Relaxed structures from a DFT study of these cases:
- bulk polar (Pca21) HfO2; stress-free
- bulk rock-salt TaN; stress-free
- a shorted capacitor of polar (Pca21) HfO2 (001) between N-ended TaN(111) electrodes; 8 cation planes thick, rock-salt TaN strained to fit the film, abrupt single-domain model

They can include metastable forms, forms that only their symmetry keeps from distorting, and reference structures, such as a clean host or a free molecule. Many lattices were held, and may come from another functional. Learned potentials proposed many of the starting structures, and made any amorphous part.

A periodic stack of film and electrode (48 Hf, 40 N, 96 O and 30 Ta atoms), relaxed in r2SCAN+rVV10 with its third lattice vector free:
214
Lattice="5.2214 0 0 0 15.0354 0 2.081 3.4399 30.6773" pbc="T T T"
Hf 5.041 9.824 0.129
Hf 2.429 12.662 0.15
O 3.321 0.859 0.437
O 0.687 1.526 0.387
O 3.277 5.944 0.492
O 0.677 6.593 0.455
O 3.263 10.867 0.596
O 0.655 11.615 0.62
O 3.957 3.514 1.197
O 1.326 3.93 1.219
O 3.928 8.51 1.287
O 1.35 8.946 1.27
O 3.973 13.561 1.263
O 1.317 14.013 1.272
Hf 5.375 2.565 2.482
Hf 2.766 4.932 2.458
Hf 5.386 7.551 2.511
Hf 2.794 14.961 2.504
Hf 2.779 9.923 2.55
Hf 0.173 12.599 2.556
O 1.952 1.662 3.008
O 4.552 5.821 3.046
O 4.561 0.834 3.072
O 1.942 6.644 3.077
O 4.569 10.839 3.09
O 1.967 11.692 3.084
O 3.849 3.517 3.689
O 1.239 3.963 3.697
O 3.868 8.513 3.748
O 1.247 8.972 3.737
O 3.866 13.548 3.749
O 1.266 14.015 3.756
Hf 2.434 2.588 4.992
Hf 5.042 4.887 4.995
Hf 2.43 7.594 5.025
Hf 5.046 9.91 5.029
Hf 2.432 12.633 5.045
Hf 5.037 14.924 5.042
O 3.243 0.821 5.549
O 0.642 1.656 5.529
O 3.257 5.833 5.55
O 0.635 6.655 5.55
O 3.252 10.855 5.566
O 0.645 11.681 5.571
O 3.96 3.507 6.208
O 1.349 3.968 6.207
O 3.958 8.532 6.24
O 1.349 8.982 6.238
O 3.95 13.538 6.271
O 1.343 14.004 6.277
Hf 5.389 2.566 7.501
Hf 2.777 4.889 7.494
Hf 5.388 7.593 7.508
Hf 2.778 9.927 7.515
Hf 5.398 12.631 7.553
Hf 2.791 14.924 7.564
O 1.976 1.667 8.013
O 4.569 5.829 8.038
O 1.966 6.666 8.031
O 4.594 15.828 8.023
O 4.573 10.856 8.068
O 1.96 11.683 8.083
O 3.862 3.504 8.71
O 1.257 3.97 8.708
O 3.865 8.534 8.727
O 1.254 8.985 8.73
O 3.888 13.526 8.794
O 1.261 14.003 8.803
Hf 2.427 2.549 9.991
Hf 5.041 4.885 9.976
Hf 2.438 7.591 9.981
Hf 5.049 9.929 10.002
Hf 2.43 12.627 10.062
Hf 5.027 14.909 10.103
O 5.81 1.697 10.43
O 3.192 15.78 10.443
O 3.237 5.815 10.502
O 5.852 6.674 10.499
O 3.246 10.835 10.555
O 5.866 11.677 10.586
O 3.948 3.498 11.198
O 1.323 3.975 11.204
O 3.964 8.518 11.217
O 1.355 8.982 11.225
O 3.925 13.484 11.326
O 1.343 13.98 11.334
Hf 5.381 2.528 12.441
Hf 2.771 4.88 12.439
Hf 5.413 7.593 12.441
Hf 2.799 9.919 12.478
Hf 5.414 12.596 12.579
Hf 2.8 14.905 12.6
O 2.047 1.749 12.748
O 4.709 15.68 12.716
O 4.623 5.785 12.899
O 2.009 6.699 12.933
O 4.638 10.758 12.978
O 2.012 11.68 13.057
O 3.871 3.479 13.67
O 1.282 3.976 13.691
O 3.906 8.485 13.724
O 1.299 8.968 13.73
O 3.924 13.434 13.853
O 1.277 13.969 13.868
Hf 2.392 2.457 14.805
Hf 5.022 4.928 14.807
O 3.104 15.651 14.774
Hf 2.442 7.558 14.904
Hf 5.056 9.897 14.92
O 5.684 1.796 14.956
Hf 4.995 14.941 14.987
Hf 2.438 12.55 15.071
O 3.114 5.652 15.161
O 5.767 6.759 15.279
O 3.208 10.686 15.317
O 5.698 11.818 15.276
O 3.9 3.405 16.162
O 1.133 4.061 16.229
O 3.926 8.451 16.257
O 1.352 9.008 16.258
O 3.842 13.546 16.436
O 1.296 14.154 16.462
O 2.03 16.822 17.02
Hf 2.776 4.755 17.118
O 4.526 15.782 17.072
Hf 5.401 2.484 17.211
O 2.09 11.81 17.217
Hf 5.477 7.549 17.322
Hf 5.45 12.591 17.265
O 2.087 6.648 17.374
Hf 2.851 9.948 17.373
O 4.443 5.837 17.457
O 4.827 10.622 17.471
Hf 2.777 15.041 17.612
N 1.794 8.513 19.042
N 4.403 8.59 18.98
Ta 3.147 6.828 19.08
Ta 5.68 10.286 19.243
N 5.309 3.202 19.277
N 2.644 4.752 19.327
N 5.259 12.316 19.425
N 2.707 13.81 19.503
N 2.432 10.821 19.557
N 5.33 15.207 19.643
N 2.729 16.66 19.553
N 4.954 6.233 19.816
Ta 6.172 16.838 20.388
Ta 3.513 3.409 20.527
Ta 3.582 12.038 20.547
Ta 6.183 4.92 20.586
Ta 5.962 7.737 20.622
Ta 3.348 9.257 20.626
Ta 6.261 13.675 20.649
Ta 3.619 15.27 20.76
N 1.724 3.204 21.81
N 1.781 12.208 21.844
N 4.506 16.896 21.766
N 4.473 4.692 21.971
N 1.67 6.356 22.013
N 4.327 7.828 21.99
N 4.362 13.685 21.968
N 1.761 15.238 21.991
N 1.714 9.238 22.073
N 4.265 10.772 22.122
Ta 2.63 4.775 23.023
Ta 5.138 15.379 23.246
Ta 2.787 16.779 23.182
Ta 5.215 3.081 23.309
Ta 5.106 6.269 23.267
Ta 2.696 7.701 23.282
Ta 2.466 10.876 23.289
Ta 5.337 12.239 23.308
Ta 2.571 13.636 23.345
Ta 5.178 9.244 23.393
N 3.45 3.276 24.45
N 6.177 4.691 24.438
N 3.386 6.23 24.527
N 6.079 7.7 24.518
N 3.394 9.263 24.525
N 6.043 13.821 24.518
N 3.513 15.234 24.534
N 6.214 16.753 24.507
N 3.539 12.249 24.589
N 6.116 10.834 24.662
Ta 4.337 4.761 25.652
Ta 6.908 9.238 25.807
Ta 4.328 10.702 25.803
Ta 1.794 15.211 25.779
Ta 1.787 6.347 25.932
Ta 1.823 3.173 25.963
Ta 4.451 13.716 25.977
N 5.253 3.309 26.846
N 2.617 4.733 26.834
N 5.193 6.192 26.821
N 2.695 16.757 26.846
N 2.671 7.759 26.886
N 5.274 12.255 26.888
N 2.626 13.777 26.914
N 5.212 9.279 27.027
N 2.625 10.675 27.015
N 5.253 15.28 26.979
Ta 4.475 7.672 27.787
Ta 7.082 12.204 27.791
Ta 4.491 16.88 27.769
O 5.716 7.237 29.367
O 3.261 7.348 29.391
O 5.889 12.119 29.444
O 3.133 12.398 29.408
O 5.749 16.913 29.392
O 3.277 17.136 29.413
Hf 7.101 8.244 30.619
Hf 4.498 11.18 30.631
Hf 7.13 18.187 30.59
Hf 4.503 6.102 30.672
